Relaxed surfaces of BiIn3Te2 (I4/mmm)

Miller indices refer to the conventional cell with roughly a = 4.4 Å, c = 18.6 Å. A slab's termination, or an adsorbate's site, needn't be the most stable one. Unless it was free, the lattice is the bulk crystal's, which may come from another functional.

A (001) slab (2 Bi, 6 In and 4 Te atoms), relaxed in r2SCAN:
12
Lattice="4.4286 0 0 0 4.4286 0 0 0 30.1116" pbc="T T F"
Te 0 0 7.091
In 2.214 2.214 7.444
In 0 0 10.174
Bi 2.214 2.214 10.505
Te 0 0 13.559
In 2.214 2.214 13.573
In 0 0 16.538
Te 2.214 2.214 16.552
Bi 0 0 19.607
In 2.214 2.214 19.938
In 0 0 22.668
Te 2.214 2.214 23.021

A (110) slab (5 Bi, 15 In and 10 Te atoms), relaxed in r2SCAN:
30
Lattice="6.2629 0 0 -3.1315 9.2995 0 0 0 26.9858" pbc="T T F"
Te 3.131 3.157 7.133
Te 0 6.143 7.133
Bi 0 0 7.164
In 3.131 0 7.411
In 0 3.119 7.367
In 3.131 6.181 7.367
In 0 0 10.233
In 3.131 3.083 10.247
In 0 6.217 10.247
Te 0 3.206 10.361
Te 3.131 6.094 10.361
Bi 3.131 0 10.467
Bi 0 0 13.493
In 3.131 0 13.493
In 0 3.125 13.493
Te 3.131 3.146 13.493
Te 0 6.154 13.493
In 3.131 6.175 13.493
Bi 3.131 0 16.519
Te 0 3.206 16.625
Te 3.131 6.094 16.625
In 3.131 3.083 16.739
In 0 6.217 16.739
In 0 0 16.752
In 3.131 0 19.575
In 0 3.119 19.619
In 3.131 6.181 19.619
Bi 0 0 19.822
Te 3.131 3.157 19.853
Te 0 6.143 19.853

A (112) slab (10 Bi, 30 In and 20 Te atoms), relaxed in r2SCAN with the first 24 atoms held:
60
Lattice="6.2629 0 0 0 19.6252 0 0 0 29.2986" pbc="T T F"
Te 3.131 4.804 12.152
In 0 4.883 12.178
Te 3.131 14.617 12.152
In 0 14.696 12.178
Bi 0 7.814 13.165
In 3.131 7.814 13.165
Bi 0 17.627 13.165
In 3.131 17.627 13.165
In 0 0.932 14.152
Te 3.131 1.011 14.179
In 0 10.745 14.152
Te 3.131 10.824 14.179
Te 0 3.805 15.12
In 3.131 3.884 15.146
Te 0 13.617 15.12
In 3.131 13.696 15.146
In 0 6.815 16.133
Bi 3.131 6.815 16.133
In 0 16.627 16.133
Bi 3.131 16.627 16.133
Te 0 0.012 17.147
In 3.131 9.746 17.12
Te 0 9.825 17.147
In 3.131 19.558 17.12
Bi 0 0.187 7.174
In 3.131 0.269 7.493
Te 3.131 12.833 8.096
Te 3.131 3.184 8.161
In 0 12.938 8.319
In 0 2.909 8.384
Te 0 5.831 9.09
Te 0 15.811 9.098
In 3.131 15.526 9.299
In 3.131 5.895 9.364
In 0 18.698 10.001
In 0 8.704 10.267
Bi 3.131 8.806 10.289
Bi 3.131 18.585 10.258
In 3.131 11.814 10.968
In 3.131 1.959 11.057
Te 0 2.069 11.235
Te 0 11.809 11.161
Te 3.131 2.746 18.064
Te 3.131 12.632 18.138
In 0 2.857 18.241
In 0 12.627 18.33
Bi 0 5.856 19.04
Bi 0 15.635 19.01
In 3.131 15.737 19.031
In 3.131 5.743 19.298
In 0 18.546 19.935
In 0 8.915 20
Te 3.131 8.63 20.201
Te 3.131 18.61 20.209
In 3.131 1.907 20.915
In 3.131 11.503 20.98
Te 0 1.632 21.137
Te 0 11.608 21.203
In 0 4.546 21.805
Bi 3.131 4.629 22.125

A (211) slab (12 Bi, 36 In and 24 Te atoms), relaxed in r2SCAN with the first 26 atoms held:
72
Lattice="9.9025 0 0 -3.961 18.7042 0 0 0 26.2763" pbc="T T F"
In 4.951 0.524 11.169
In -1.981 9.876 11.169
Te 7.922 6.718 11.505
Te 0.99 16.07 11.505
In 7.922 3.704 11.826
In 0.99 13.057 11.826
Bi 7.922 0.629 12.153
Bi 0.99 9.981 12.153
In 0.99 6.906 12.481
In 3.961 16.258 12.481
Te 0.99 3.892 12.802
Te 3.961 13.244 12.802
In 0.99 0.734 13.138
In 3.961 10.086 13.138
Te 3.961 6.928 13.474
Te -2.971 16.28 13.474
In 3.961 3.914 13.795
In 6.932 13.266 13.795
Bi 3.961 0.839 14.123
Bi 6.932 10.191 14.123
In 6.932 7.116 14.45
In 0 16.468 14.45
Te 6.932 4.102 14.771
Te 0 13.454 14.771
In 6.932 0.944 15.108
In 0 10.296 15.108
Te 6.058 6.147 7.401
In 6.215 9.168 7.415
Te -0.809 15.366 7.356
In 6.295 3.228 8.117
Bi -0.772 9.635 8.226
In -0.634 12.641 8.203
Bi 6.062 0.142 8.309
Te -0.699 3.368 8.58
In -1.007 6.379 8.603
In 1.888 15.773 8.639
Te 2.235 12.803 8.694
In 8.878 0.338 9.311
In 2.037 9.672 9.34
Te 5.042 15.886 9.417
Te 2.1 6.581 9.5
In 1.943 3.575 10.018
In -1.949 16.047 9.96
In 4.94 12.976 10.063
Bi 1.941 0.397 10.247
In 5.011 6.663 10.151
Bi 4.97 9.828 10.178
Te 4.971 3.676 10.803
Te -1.948 13.102 10.83
Te 2.938 16.422 15.446
Te -0.02 7.144 15.473
Bi 3.011 10.423 16.029
Bi -0.018 0.992 16.099
In -0.059 4.157 16.126
In 5.953 16.548 16.214
In 3.008 7.245 16.259
In 2.939 13.477 16.316
Te 2.852 4.239 16.776
In 2.914 1.149 16.937
Te 5.851 13.639 16.859
In 5.976 10.482 16.965
In -0.898 13.752 17.637
Te -1.244 16.721 17.583
In 5.958 4.441 17.673
Te 5.651 7.452 17.697
Bi -1.111 10.678 17.967
Bi 5.723 1.185 18.05
In 1.624 16.883 18.073
In -1.344 7.592 18.159
In 8.639 1.653 18.862
Te 8.795 4.673 18.875
Te 1.8 14.158 18.92
